Relaxed structures: AgIn2 with Bi on 5 of 16 In sites

The cell and atoms relaxed within their starting symmetry. The learned potential PET-MAD chose the sites of any additives.

The crystal (Ag8Bi5In11), relaxed in r2SCAN:
{"group": "Cm", "cell": {"a": 14.111, "b": 11.554, "c": 9.961, "beta": 134.75}, "sites": [["Ag", "4b", 0.235, 0.1271, 0.4838], ["Ag", "4b", 0.2394, 0.376, 0.4787], ["Ag", "4b", 0.2527, 0.1257, 0.0006], ["Ag", "4b", 0.2556, 0.3749, 0.0123], ["Bi", "2a", 0.0001, 0.5, 0.8389], ["Bi", "2a", 0.3519, 0, 0.3513], ["Bi", "2a", 0.4995, 0.5, 0.8436], ["Bi", "4b", 0.3471, 0.2503, 0.8471], ["In", "2a", 0.1548, 0, 0.6549], ["In", "2a", 0.1692, 0.5, 0.6696], ["In", "2a", 0.3483, 0.5, 0.3479], ["In", "2a", 0.4969, 0.5, 0.1621], ["In", "2a", 0.4973, 0, 0.1557], ["In", "4b", 0.165, 0.25, 0.1624], ["In", "4b", 0.4976, 0.2471, 0.3454], ["In", "4b", 0.4985, 0.2506, 0.6578]]}
